Relaxed structures from a DFT study of these cases:
- Al on Ga's site with added H near the interface of amorphous Al2O3 on amorphous InGa3Zn2O8
- Al on Ga's site near the interface of amorphous Al2O3 on amorphous InGa3Zn2O8

They can include metastable forms and reference structures, such as a clean host or a free molecule. Learned potentials proposed many of the starting structures, and made any amorphous part.

A periodic cell (Al53Ga29HIn10O158Zn20, charge +1), relaxed in r2SCAN:
271
Lattice="11 0 0 0 11 0 0 0 25.3497" pbc="T T T"
Ga 8.359 3.901 0.229
O 7.862 9.379 0.23
O 0.278 9.908 0.284
In 2.512 3.907 0.432
Zn 7.549 0.329 0.709
Zn 3.597 0.684 0.676
O 5.615 7.198 0.748
Ga 9.582 9.094 0.927
Ga 5.54 5.235 0.959
Ga 3.432 7.343 1.002
O 5.786 3.191 1.209
O 3.683 5.472 1.163
O 8.943 5.461 1.161
In 10.975 6.192 1.238
O 1.51 7.728 1.198
O 8.97 2.821 1.619
O 2.984 2.295 1.676
Zn 10.917 2.875 1.687
O 3.29 10.11 1.727
O 0.359 0.994 1.761
Zn 1.44 9.707 1.897
O 8.98 10.556 2.143
O 6.267 0.351 2.185
O 0.776 4.47 2.323
O 9.864 7.798 2.329
Ga 6.032 2.096 2.621
O 6.009 5.502 2.801
Zn 8.302 6.407 2.764
O 3.928 7.826 2.78
O 7.261 7.995 3.127
Ga 10.289 0.386 3.151
Zn 8.673 3.686 3.273
Ga 5.621 7.281 3.316
Ga 3.855 9.867 3.444
Ga 2.813 2.012 3.454
In 7.287 10.013 3.467
O 0.376 9.838 3.601
O 4.639 2.546 3.866
Zn 4.766 4.577 3.897
O 0.95 6.724 3.886
O 7.267 2.454 3.956
Ga 10.712 8.078 3.957
O 2.87 0.347 4.136
Ga 1.258 4.819 4.071
O 10.006 1.852 4.289
O 8.727 5.244 4.311
Zn 2.801 7.136 4.314
O 5.418 9.778 4.404
O 1.741 2.948 4.58
O 3.103 5.208 4.678
O 8.641 10.683 4.945
O 2.95 8.908 5.045
Zn 1.604 10.339 5.116
Ga 8.313 1.53 5.218
O 5.158 7.217 5.156
Ga 5.49 2.456 5.557
O 5.905 4.266 5.626
O 10.071 8.023 5.653
Zn 10.715 2.915 5.843
O 0.523 4.71 5.826
Ga 4.623 8.85 5.962
O 6.659 1.167 6.142
In 7.821 4.99 6.209
Zn 4.827 5.852 6.41
O 8.764 2.88 6.509
In 2.453 3.875 6.51
Zn 10.752 6.336 6.583
O 4.04 2.426 6.73
In 9.118 9.576 6.694
O 0.605 10.309 6.715
O 4.541 10.432 7.005
O 7.094 9.162 7.23
O 0.963 2.481 7.44
Ga 6.316 10.813 7.383
O 9.184 5.78 7.496
O 1.312 7.042 7.539
Zn 1.553 0.635 7.704
O 3.656 5.084 7.748
O 6.324 6.001 7.672
O 4.229 8.032 7.784
Ga 0.873 8.759 7.779
O 8.848 0.263 8.079
Ga 4.436 1.909 8.441
In 8.025 2.218 8.481
O 10.127 8.883 8.478
O 6.113 1.154 8.714
Zn 2.91 6.707 8.65
Ga 3.869 9.764 8.681
In 6.187 7.817 8.773
O 3.133 0.717 8.876
Ga 5.456 4.831 8.968
O 2.055 9.442 8.97
O 7.135 3.994 9.122
Ga 0.372 2.731 9.206
Zn 8.811 5.101 9.23
O 9.658 3.23 9.54
O 0.247 0.878 9.718
O 4.492 3.283 9.658
O 5.48 9.68 9.661
O 1.605 3.959 9.838
Ga 9.589 10.944 9.782
Ga 9.516 7.926 9.902
O 4.879 6.284 10.011
O 7.784 7.365 10.017
Zn 1.896 0.011 10.338
O 10.089 6.257 10.396
Zn 6.29 0.238 10.569
O 8.205 1.011 10.565
Ga 3.076 3.317 10.817
O 2.343 6.841 10.77
O 9.806 9.483 10.992
In 0.752 5.373 11.211
O 3.012 9.822 11.338
O 2.438 1.729 11.499
Al 4.079 6.354 11.599
In 9.151 2.596 11.672
Zn 7.972 6.303 11.672
O 3.526 4.665 12.024
Ga 2.213 8.35 11.972
O 5.308 1.051 12.051
O 10.988 3.524 12.084
O 8.206 4.476 12.149
O 5.987 6.718 12.434
Zn 3.657 0.214 12.523
O 10.267 1.034 12.81
Ga 1.042 1.536 12.766
Ga 9.848 9.134 12.837
O 8.472 7.837 12.928
O 3.549 7.463 12.959
O 0.619 8.323 12.988
H 6.066 5.998 13.08
O 0.665 5.649 13.295
Ga 6.175 1.902 13.387
O 1.942 0.04 13.484
O 8.02 2.132 13.614
Ga 6.791 8.255 13.602
O 5.983 3.72 13.651
Zn 4.082 4.129 13.763
Al 7.847 4.084 13.838
O 6.572 10.04 13.755
Al 0.168 4.061 13.868
O 1.391 2.774 14.022
Al 0.705 7.065 14.286
O 9.701 10.006 14.44
Ga 9.45 0.935 14.579
O 9.534 4.04 14.598
O 7.471 5.625 14.767
Al 3.763 7.51 14.796
O 4.221 5.709 15.008
O 5.526 1.381 15.098
O 5.78 7.612 15.067
O 3.4 9.308 15.075
Al 2.031 10.48 15.128
O 2.115 6.829 15.255
O 10.335 7.279 15.334
Al 6.483 10.859 15.296
O 3.321 3.441 15.507
Al 5.869 5.788 15.682
Al 8.772 6.49 15.731
Al 1.517 2.512 15.803
O 0.85 4.307 15.82
Al 2.546 5.146 15.849
O 8.077 0.377 15.896
O 10.567 1.913 15.858
O 2.341 0.956 16.032
Al 9.975 8.998 15.965
O 0.71 9.659 16.022
O 8.272 8.221 16.057
Al 4.819 2.701 16.169
Al 9.846 3.564 16.38
O 5.856 4.127 16.498
O 5.771 9.809 16.494
Al 4.106 9.365 16.723
Al 6.622 8.231 16.754
O 9.022 5.18 16.922
O 8.153 2.863 16.951
O 4.122 7.648 17.003
O 6.734 6.393 17.183
Al 7.377 4.401 17.389
Al 8.042 1.202 17.475
O 2.652 5.312 17.593
O 2.96 10.202 17.639
O 4.391 1.95 17.661
O 1.632 2.588 17.748
Al 1.209 9.635 17.757
Al 2.766 1.032 17.911
Al 2.946 6.984 18.144
O 10.263 9.129 18.076
O 10.406 3.481 18.182
O 1.483 7.967 18.215
O 6.615 0.617 18.327
Al 1.291 4.346 18.358
O 9.454 0.823 18.468
Al 0.013 1.816 18.527
O 6.943 8.558 18.469
O 0.991 0.23 18.563
O 0.211 5.738 18.573
Al 7.341 6.851 18.944
Al 10.847 7.443 18.947
Al 9.557 5.07 18.958
O 7.605 4.79 19.094
O 9.088 6.88 19.069
Al 5.22 1.567 19.216
Al 9.546 10.257 19.339
Al 6.466 10.075 19.403
O 4.809 9.362 19.643
O 3.478 0.948 19.667
O 3.546 6.804 19.772
O 6.051 2.921 20.13
O 1.978 4.255 20.072
O 6.047 6.451 20.09
O 0.569 1.915 20.235
O 8.057 10.103 20.23
Al 1.087 0.165 20.467
Al 6.227 4.71 20.538
O 5.798 0.473 20.624
Al 4.994 7.844 20.636
O 2.195 9.749 20.583
O 9.879 4.714 20.676
O 0.28 7.506 20.667
Al 3.871 10.482 20.677
Al 3.03 5.508 20.83
O 10.542 10.331 20.758
Al 1.394 3.039 21.252
O 4.458 4.614 21.396
Al 6.658 1.825 21.489
Al 0.131 5.841 21.544
Al 1.818 8.163 21.534
O 6.345 8.603 21.595
O 1.887 6.261 21.934
O 3.682 8.204 21.885
Al 7.703 9.586 21.895
O 8.339 2.357 21.972
O 7.273 4.892 22.035
Al 8.958 4.222 22.148
O 1.101 0.421 22.263
O 2.775 2.459 22.256
O 0.498 3.989 22.399
O 4.004 10.936 22.485
Al 10.719 10.192 22.586
Al 4.214 3.406 22.673
O 9.191 9.069 22.718
O 5.707 2.471 22.848
O 9.863 6.046 22.77
O 7.192 0.115 22.85
Al 2.571 0.832 23.046
O 0.908 8.843 23.036
O 5.08 6.397 23.447
Al 8.533 1.375 23.466
Al 6.655 5.776 23.453
Al 4.287 7.917 23.489
Al 5.463 10.811 23.531
Al 9.323 7.486 23.553
O 10.035 0.489 23.873
O 9.321 3.774 23.945
O 7.654 7.123 24.049
Al 0.087 3.978 24.076
O 5.46 9.149 24.146
O 4.102 3.498 24.433
O 2.958 8.027 24.643
O 2.153 0.562 24.7
Al 5.759 2.607 24.773
O 6.693 4.586 24.833
Al 1.13 8.401 24.784
O 5.176 0.874 24.907
O 7.586 1.927 24.872
O 0.971 5.179 24.999
O 10.341 7.713 24.993
O 0.558 2.608 25.091
Al 6.649 8.203 25.076
Al 0.445 0.763 25.234

A periodic cell (Al53Ga29HIn10O158Zn20, charge +1), relaxed in r2SCAN:
271
Lattice="11 0 0 0 11 0 0 0 25.3497" pbc="T T T"
Ga 8.357 3.866 0.232
O 7.854 9.382 0.209
O 0.229 9.919 0.233
In 2.506 3.932 0.411
Zn 3.575 0.734 0.641
Zn 7.566 0.344 0.692
O 5.865 7.17 0.946
Ga 9.561 9.082 0.909
Ga 5.55 5.204 0.954
Ga 3.203 7.325 1.041
O 3.69 5.518 1.111
O 5.753 3.18 1.202
O 8.895 5.429 1.194
In 10.898 6.169 1.217
O 1.383 7.74 1.206
O 8.979 2.783 1.615
O 3.223 10.12 1.624
O 2.951 2.329 1.662
Zn 10.936 2.863 1.698
O 0.337 0.958 1.755
Zn 1.353 9.931 1.868
O 8.963 10.554 2.108
O 6.287 0.385 2.153
O 0.747 4.486 2.34
O 9.815 7.788 2.322
Ga 6.007 2.108 2.633
O 3.884 7.844 2.721
O 5.969 5.434 2.825
Zn 8.297 6.399 2.827
Ga 5.622 7.27 3.005
Ga 10.214 0.402 3.174
Zn 8.711 3.631 3.288
O 7.251 7.971 3.322
Ga 3.764 9.892 3.336
Ga 2.787 2.057 3.445
In 7.284 10.012 3.422
O 0.328 9.862 3.582
O 4.61 2.543 3.886
O 0.971 6.745 3.917
Ga 10.717 8.09 3.921
O 2.779 0.364 4.04
O 7.215 2.484 3.989
Zn 4.754 4.581 3.973
Ga 1.222 4.842 4.096
O 9.95 1.913 4.261
O 8.723 5.199 4.325
O 5.359 9.937 4.26
Zn 2.836 7.148 4.371
O 1.705 2.959 4.581
O 3.078 5.199 4.718
O 8.668 10.726 4.862
O 2.931 8.983 4.964
O 5.027 7.271 5.121
Zn 1.556 10.379 5.099
Ga 8.239 1.524 5.232
Ga 5.46 2.42 5.587
O 10.011 8.037 5.591
O 5.844 4.253 5.717
Ga 4.695 8.989 5.715
Zn 10.709 2.879 5.848
O 0.482 4.695 5.853
O 6.575 1.062 6.127
In 7.778 4.951 6.202
Zn 4.739 5.921 6.413
O 8.733 2.851 6.509
In 2.427 3.853 6.522
Zn 10.662 6.353 6.508
In 9.147 9.643 6.638
O 0.486 10.346 6.646
O 3.998 2.391 6.753
O 7.107 9.2 7.06
O 4.518 10.112 7.136
O 1.281 7.111 7.347
O 0.986 2.414 7.448
O 9.106 5.812 7.46
Ga 6.246 10.781 7.543
O 6.21 6.091 7.689
Ga 0.792 8.788 7.718
Zn 1.595 0.533 7.768
O 3.582 5.131 7.763
O 8.832 0.255 8.099
O 10.068 8.848 8.449
Ga 4.434 1.962 8.488
In 8.065 2.245 8.493
In 6.378 7.955 8.628
O 6.139 1.29 8.693
Zn 2.574 6.604 8.69
O 4.17 7.857 8.723
O 1.932 9.653 8.817
Ga 5.445 4.846 8.947
O 3.244 0.69 8.95
O 7.133 4.049 9.021
Ga 3.844 9.691 8.981
Ga 0.392 2.746 9.2
Zn 8.791 5.14 9.225
O 9.682 3.272 9.524
O 5.746 9.877 9.483
O 4.484 3.346 9.676
H 4.513 6.959 9.667
O 0.245 0.916 9.763
O 1.612 3.986 9.849
Ga 9.61 10.948 9.786
Ga 9.508 7.935 9.936
O 7.764 7.397 10.017
O 4.879 6.119 10.238
Zn 1.901 0.091 10.375
O 10.009 6.235 10.377
Zn 6.392 0.344 10.582
O 8.26 1.061 10.563
O 1.964 6.913 10.588
Ga 3.085 3.402 10.863
O 9.843 9.496 10.987
O 3.112 9.752 11.143
In 0.659 5.38 11.227
O 2.483 1.762 11.499
In 9.202 2.603 11.696
Zn 7.88 6.309 11.734
Ga 2.251 8.257 11.836
Al 4.54 6.248 11.986
O 5.352 1.038 12.053
O 0.032 3.517 12.105
O 8.228 4.455 12.136
O 3.609 4.67 12.119
Zn 3.717 0.152 12.451
O 6.115 6.824 12.501
O 10.324 1.027 12.817
Ga 1.092 1.538 12.768
Ga 9.906 9.127 12.844
O 3.558 7.436 12.917
O 8.559 7.84 12.945
O 0.703 8.353 12.975
O 0.657 5.657 13.31
O 2.022 0.001 13.406
Ga 6.223 1.86 13.414
O 8.066 2.099 13.617
Ga 6.81 8.215 13.562
O 6.019 3.67 13.671
Zn 4.113 4.023 13.825
Al 7.859 4.093 13.829
O 6.606 10.014 13.767
Al 0.206 4.063 13.9
O 1.431 2.764 14.033
Al 0.746 7.09 14.272
O 9.741 10.014 14.446
Ga 9.477 0.93 14.581
O 9.559 4.015 14.599
O 7.534 5.605 14.795
Al 3.792 7.504 14.791
O 4.241 5.695 14.979
O 5.554 1.351 15.115
O 5.798 7.61 15.095
O 3.437 9.301 15.054
Al 2.062 10.46 15.077
O 2.148 6.828 15.248
O 10.382 7.287 15.337
Al 6.519 10.828 15.302
O 3.346 3.419 15.544
Al 5.909 5.785 15.617
Al 8.824 6.487 15.723
Al 1.543 2.501 15.812
O 0.885 4.304 15.812
Al 2.578 5.148 15.845
O 8.104 0.369 15.908
O 10.591 1.906 15.875
O 2.352 0.93 16.005
Al 9.998 8.996 15.964
O 0.751 9.645 15.997
O 8.305 8.206 16.069
Al 4.859 2.684 16.179
Al 9.851 3.554 16.381
O 5.872 4.124 16.478
O 5.796 9.803 16.513
Al 6.641 8.208 16.735
Al 4.129 9.357 16.708
O 9.061 5.183 16.936
O 8.165 2.874 16.959
O 4.122 7.646 17.005
O 6.746 6.369 17.181
Al 7.385 4.431 17.369
Al 8.057 1.21 17.472
O 2.664 5.309 17.592
O 2.992 10.192 17.64
O 4.403 1.933 17.66
O 1.655 2.571 17.74
Al 1.237 9.628 17.73
Al 2.782 1.015 17.897
Al 2.955 6.982 18.143
O 10.274 9.129 18.053
O 10.435 3.475 18.178
O 1.492 7.965 18.212
O 6.63 0.629 18.33
Al 1.304 4.337 18.348
O 1.012 0.215 18.547
O 9.463 0.817 18.471
Al 0.029 1.802 18.509
O 6.951 8.55 18.457
O 0.231 5.733 18.59
Al 9.568 5.067 18.942
Al 7.349 6.845 18.931
Al 10.857 7.444 18.937
O 7.606 4.791 19.091
O 9.099 6.879 19.068
Al 5.222 1.571 19.214
Al 9.543 10.242 19.324
Al 6.476 10.077 19.363
O 3.482 0.944 19.666
O 4.838 9.357 19.677
O 3.546 6.809 19.777
O 6.024 2.939 20.13
O 1.996 4.239 20.066
O 6.057 6.462 20.093
O 0.582 1.897 20.219
O 8.05 10.078 20.226
Al 1.103 0.146 20.448
Al 6.235 4.723 20.527
O 5.8 0.482 20.623
O 2.224 9.736 20.595
O 9.875 4.703 20.666
O 0.284 7.509 20.66
Al 5 7.84 20.661
O 10.552 10.316 20.734
Al 3.893 10.495 20.677
Al 3.026 5.508 20.826
Al 1.397 3.025 21.239
O 4.464 4.657 21.435
Al 6.638 1.845 21.48
Al 0.125 5.838 21.516
Al 1.822 8.149 21.534
O 6.329 8.572 21.676
O 1.872 6.244 21.928
O 3.684 8.141 21.923
Al 7.688 9.575 21.894
O 8.319 2.356 21.962
O 7.262 4.899 22.038
Al 8.952 4.229 22.141
O 1.102 0.407 22.246
O 2.783 2.446 22.24
O 0.496 3.966 22.391
O 4.008 10.912 22.494
Al 10.715 10.185 22.557
Al 4.205 3.409 22.669
O 9.864 6.04 22.749
O 9.189 9.068 22.698
O 5.701 2.486 22.845
O 7.178 0.091 22.867
Al 2.57 0.821 23.03
O 0.894 8.835 23.026
Al 8.507 1.359 23.442
Al 6.651 5.761 23.47
Al 9.316 7.481 23.518
Al 4.259 7.905 23.544
Al 5.458 10.773 23.554
O 5.09 6.408 23.656
O 10.022 0.501 23.835
O 9.309 3.794 23.94
O 7.663 7.107 24.033
Al 0.074 3.979 24.063
O 5.425 9.125 24.225
O 4.088 3.499 24.428
O 2.121 0.586 24.681
O 2.9 8.016 24.669
Al 5.755 2.607 24.76
O 6.692 4.551 24.83
Al 1.071 8.411 24.779
O 5.163 0.879 24.892
O 7.584 1.931 24.856
O 0.954 5.182 24.995
O 10.304 7.702 24.975
O 0.522 2.615 25.095
Al 6.668 8.17 25.082
Al 0.402 0.779 25.186

A periodic cell (Al53Ga29HIn10O158Zn20, charge +1), relaxed in r2SCAN:
271
Lattice="11 0 0 0 11 0 0 0 25.3497" pbc="T T T"
Ga 8.358 3.896 0.228
O 7.867 9.373 0.229
O 0.278 9.904 0.289
In 2.507 3.9 0.436
Zn 7.563 0.32 0.704
Zn 3.595 0.677 0.671
O 5.615 7.197 0.746
Ga 5.538 5.226 0.946
Ga 9.585 9.083 0.933
Ga 3.432 7.34 0.989
O 5.789 3.177 1.205
O 3.683 5.469 1.154
O 8.952 5.454 1.153
In 10.982 6.185 1.239
O 1.513 7.724 1.19
O 8.967 2.81 1.615
O 2.988 2.287 1.674
Zn 10.913 2.866 1.692
O 3.29 10.109 1.727
O 0.366 0.987 1.765
Zn 1.443 9.698 1.901
O 8.992 10.546 2.147
O 6.275 0.326 2.173
O 0.788 4.456 2.317
O 9.876 7.787 2.336
Ga 6.041 2.069 2.608
O 6.02 5.487 2.781
Zn 8.314 6.393 2.765
O 3.934 7.825 2.763
O 7.271 7.986 3.107
Ga 10.304 0.369 3.159
Zn 8.667 3.664 3.273
Ga 5.63 7.27 3.275
Ga 2.819 1.988 3.45
Ga 3.862 9.86 3.441
In 7.301 10.002 3.469
O 0.389 9.824 3.614
O 7.278 2.411 3.948
O 4.65 2.514 3.857
Zn 4.787 4.544 3.872
O 0.97 6.71 3.871
Ga 10.727 8.059 3.966
O 2.868 0.328 4.143
Ga 1.275 4.808 4.064
O 10.025 1.836 4.294
O 8.734 5.223 4.303
Zn 2.823 7.118 4.294
O 5.428 9.783 4.4
O 1.754 2.932 4.575
O 3.127 5.188 4.655
O 2.966 8.888 5.035
O 8.666 10.654 4.952
O 5.173 7.211 5.12
Zn 1.617 10.306 5.138
Ga 8.335 1.503 5.217
Ga 5.51 2.424 5.545
O 5.928 4.231 5.6
O 10.106 8.002 5.67
O 0.555 4.705 5.824
Zn 10.714 2.928 5.854
Ga 4.639 8.834 5.944
O 6.683 1.143 6.142
In 7.841 4.97 6.211
Zn 4.853 5.827 6.347
O 8.78 2.857 6.501
In 2.477 3.835 6.487
Zn 10.792 6.321 6.621
O 4.061 2.384 6.722
In 9.164 9.559 6.711
O 0.663 10.262 6.767
O 4.566 10.408 7.004
O 7.139 9.147 7.25
Ga 6.342 10.789 7.378
O 0.975 2.487 7.459
O 9.222 5.727 7.489
O 6.348 5.99 7.61
O 1.359 7.023 7.575
Zn 1.536 0.646 7.725
O 3.704 5.038 7.699
O 4.259 8.014 7.757
Ga 0.905 8.731 7.864
O 8.902 0.259 8.076
Ga 4.453 1.868 8.435
In 8.055 2.201 8.479
O 10.146 8.868 8.518
Zn 2.99 6.664 8.619
O 6.132 1.119 8.716
Ga 3.894 9.726 8.674
In 6.223 7.783 8.753
O 3.149 0.669 8.865
Ga 5.468 4.786 8.883
O 7.148 3.979 9.063
O 2.098 9.363 9.084
Ga 0.392 2.739 9.233
Zn 8.816 5.138 9.26
O 9.672 3.225 9.549
O 4.512 3.251 9.64
O 0.288 0.863 9.73
O 5.497 9.635 9.67
Ga 9.615 10.928 9.79
O 1.649 3.953 9.858
O 4.872 6.235 9.913
Ga 9.527 7.883 9.942
O 7.829 7.194 9.953
O 10.242 6.255 10.288
Zn 1.969 0.027 10.36
Zn 6.302 0.215 10.573
O 8.22 0.999 10.557
Ga 3.132 3.338 10.835
O 2.439 6.854 10.866
O 9.761 9.46 11.007
In 0.801 5.365 11.221
O 3.057 9.822 11.422
O 2.465 1.749 11.52
Al 4.253 6.378 11.579
In 9.143 2.608 11.664
Zn 7.621 6.282 11.712
Ga 2.086 8.387 11.874
O 5.32 1.061 12.044
O 3.603 4.712 12.02
O 10.985 3.533 12.082
O 8.174 4.49 12.114
O 5.84 6.974 12.305
Zn 3.659 0.281 12.573
O 10.265 1.04 12.797
Ga 1.034 1.544 12.764
O 8.405 7.812 12.926
H 4.135 8.425 12.904
Ga 9.755 9.095 12.851
O 0.574 8.311 12.961
O 3.547 7.668 13.072
O 0.726 5.64 13.303
Ga 6.184 1.896 13.397
O 1.941 0.056 13.504
Ga 6.669 8.204 13.515
O 8.029 2.131 13.599
O 5.994 3.703 13.68
Al 7.831 4.117 13.812
Zn 4.129 4.184 13.768
O 6.487 10.004 13.751
Al 0.163 4.065 13.864
O 1.376 2.775 14.026
Al 0.7 7.069 14.276
O 9.687 10.009 14.435
Ga 9.435 0.943 14.564
O 9.526 4.056 14.58
O 7.484 5.643 14.757
O 4.193 5.731 15.045
O 5.503 1.365 15.093
Al 3.756 7.533 15.055
O 5.762 7.618 15.107
O 3.412 9.354 15.149
Al 2.027 10.498 15.151
O 2.089 6.838 15.275
O 10.33 7.292 15.308
Al 6.458 10.838 15.284
O 3.312 3.448 15.495
Al 5.886 5.786 15.628
Al 8.775 6.498 15.712
Al 1.493 2.516 15.805
O 0.831 4.309 15.819
Al 2.525 5.131 15.848
O 8.052 0.381 15.878
O 10.548 1.922 15.85
Al 9.969 9.006 15.96
O 0.699 9.672 16.031
O 2.326 0.972 16.052
O 8.292 8.221 16.089
Al 4.808 2.704 16.158
Al 9.827 3.575 16.37
O 5.85 4.129 16.473
O 5.779 9.812 16.525
Al 6.642 8.23 16.747
Al 4.113 9.426 16.812
O 8.14 2.875 16.942
O 9.016 5.194 16.916
O 4.041 7.68 16.996
O 6.711 6.387 17.178
Al 7.361 4.419 17.374
Al 8.02 1.21 17.458
O 2.625 5.315 17.591
O 4.379 1.962 17.66
O 2.928 10.235 17.688
O 1.611 2.602 17.756
Al 1.181 9.653 17.775
Al 2.745 1.065 17.928
O 10.249 9.144 18.089
O 10.389 3.495 18.18
Al 2.893 6.982 18.156
O 1.454 7.983 18.229
O 6.602 0.625 18.328
Al 1.268 4.354 18.365
O 9.43 0.84 18.462
Al 10.986 1.832 18.538
O 6.92 8.549 18.475
O 0.957 0.248 18.577
O 0.198 5.752 18.582
Al 7.321 6.843 18.941
Al 9.541 5.077 18.957
Al 10.818 7.457 18.96
O 7.59 4.795 19.087
O 9.069 6.884 19.078
Al 5.212 1.576 19.214
Al 9.536 10.28 19.339
Al 6.454 10.075 19.405
O 4.781 9.371 19.612
O 3.462 0.975 19.677
O 3.532 6.806 19.764
O 6.045 2.921 20.134
O 1.968 4.263 20.075
O 6.03 6.45 20.093
O 0.548 1.931 20.244
O 8.047 10.116 20.224
Al 1.068 0.179 20.475
Al 6.217 4.709 20.538
O 5.777 0.469 20.62
Al 4.978 7.852 20.617
O 2.181 9.764 20.586
O 9.869 4.717 20.675
O 0.262 7.515 20.677
Al 3.86 10.497 20.67
Al 3.023 5.513 20.833
O 10.524 10.346 20.766
Al 1.388 3.046 21.256
O 4.448 4.615 21.398
Al 6.652 1.817 21.489
Al 0.122 5.844 21.546
Al 1.805 8.172 21.535
O 6.327 8.631 21.562
O 1.878 6.271 21.932
O 3.674 8.207 21.874
Al 7.696 9.592 21.887
O 8.333 2.357 21.966
O 7.266 4.891 22.033
Al 8.951 4.221 22.145
O 1.087 0.43 22.27
O 2.766 2.463 22.262
O 0.492 3.998 22.401
O 3.993 10.937 22.483
Al 10.707 10.197 22.59
Al 4.208 3.405 22.675
O 9.179 9.069 22.716
O 7.184 0.122 22.839
O 5.7 2.468 22.847
O 9.853 6.044 22.774
Al 2.562 0.833 23.047
O 0.899 8.851 23.038
Al 6.65 5.775 23.45
O 5.076 6.399 23.443
Al 8.532 1.383 23.463
Al 4.284 7.92 23.478
Al 5.456 10.811 23.522
Al 9.317 7.487 23.553
O 10.026 0.486 23.88
O 9.316 3.761 23.941
O 7.647 7.124 24.042
Al 0.083 3.974 24.078
O 5.463 9.147 24.134
O 4.101 3.497 24.436
O 2.957 8.031 24.633
O 2.149 0.557 24.7
Al 5.755 2.597 24.771
O 6.692 4.585 24.83
Al 1.127 8.403 24.782
O 5.17 0.867 24.901
O 7.581 1.922 24.869
O 0.97 5.175 24.997
O 10.338 7.712 24.993
O 0.553 2.604 25.092
Al 6.648 8.204 25.074
Al 0.443 0.758 25.239
